Relaxed structures from a DFT study of the aqueous cleavage of the Si-Si bond of Si(SiH3)2(OH)-SiH3 (a cluster model of silicon) by HF; 1 further explicit water

They can include metastable forms and fragments. Learned potentials proposed many of the starting structures.

The reactants' complex (1 F, 13 H, 2 O and 4 Si atoms, singlet), relaxed in B3LYP-D4 in a continuum of water:
20
pbc="F F F"
O -0.197 0.603 -1.222
Si -0.035 0.196 0.409
Si -0.438 2.151 1.646
Si 2.141 -0.604 0.813
Si -1.598 -1.472 0.969
F -0.81 2.758 -2.247
O 0.226 -1.383 -2.913
H -0.564 1.894 -1.839
H -1.811 2.664 1.397
H -0.299 1.827 3.09
H 0.542 3.213 1.295
H 2.415 -1.804 -0.023
H 3.158 0.433 0.495
H 2.274 -0.983 2.245
H -1.428 -1.857 2.396
H -2.99 -0.988 0.766
H -1.392 -2.679 0.124
H -0.043 -0.128 -1.891
H -0.3 -2.158 -2.655
H 1.148 -1.684 -2.857

The products' complex (1 F, 13 H, 2 O and 4 Si atoms, singlet), relaxed in B3LYP-D4 in a continuum of water:
20
pbc="F F F"
O -0.174 -0.892 1.193
Si 1.126 0.082 0.992
Si 1.775 0.282 -1.269
Si 0.708 2.088 2.149
Si -2.494 0.314 -1.055
F 2.409 -0.628 1.741
O -0.451 -3.05 -0.359
H -0.635 -2.748 -1.264
H 0.848 1.192 -1.989
H 3.15 0.845 -1.344
H 1.761 -1.048 -1.934
H 1.947 2.909 2.194
H -0.354 2.861 1.457
H 0.27 1.794 3.539
H -1.731 1.439 -0.467
H -1.563 -0.618 -1.735
H -3.461 0.845 -2.05
H -0.271 -1.705 0.623
H 0.374 -3.557 -0.434
H -3.235 -0.404 0.01

An intermediate (1 F, 13 H, 2 O and 4 Si atoms, singlet), relaxed in B3LYP-D4 in a continuum of water:
20
pbc="F F F"
O 0.005 -0.025 -1.697
Si 0.504 0.667 -0.061
Si -0.722 2.439 0.896
Si 2.515 -0.022 0.961
Si -0.835 -1.067 1.005
F 1.37 1.778 -1.112
O -1.45 -2.011 -2.317
H 0.341 0.386 -2.513
H -1.856 2.781 -0.013
H -1.317 2.056 2.206
H 0.063 3.689 1.101
H 3.509 1.069 1.162
H 2.271 -0.664 2.283
H 3.163 -1.049 0.093
H -0.409 -2.48 0.756
H -0.715 -0.863 2.481
H -2.303 -1.04 0.712
H -0.592 -0.837 -1.908
H -2.384 -1.937 -2.059
H -1.156 -2.871 -1.974

An intermediate (1 F, 13 H, 2 O and 4 Si atoms, singlet), relaxed in B3LYP-D4 in a continuum of water:
20
pbc="F F F"
O 0.414 0.433 -1.687
Si 0.911 1.188 -0.264
Si -1.022 1.955 0.836
Si 2.527 -0.073 0.899
Si -0.929 -1.99 1.469
F 1.706 2.522 -0.81
O -1.604 -1.106 -1.834
H 1.095 0.112 -2.303
H -2.239 1.435 0.169
H -0.993 1.541 2.259
H -1.043 3.443 0.774
H 2.564 -1.467 0.392
H 3.87 0.54 0.705
H 2.212 -0.072 2.348
H -1.239 -2.596 0.071
H -2.253 -1.226 1.533
H -0.154 -0.797 0.871
H -0.792 -0.462 -1.83
H -1.508 -1.68 -0.99
H -1.523 -1.7 -2.606
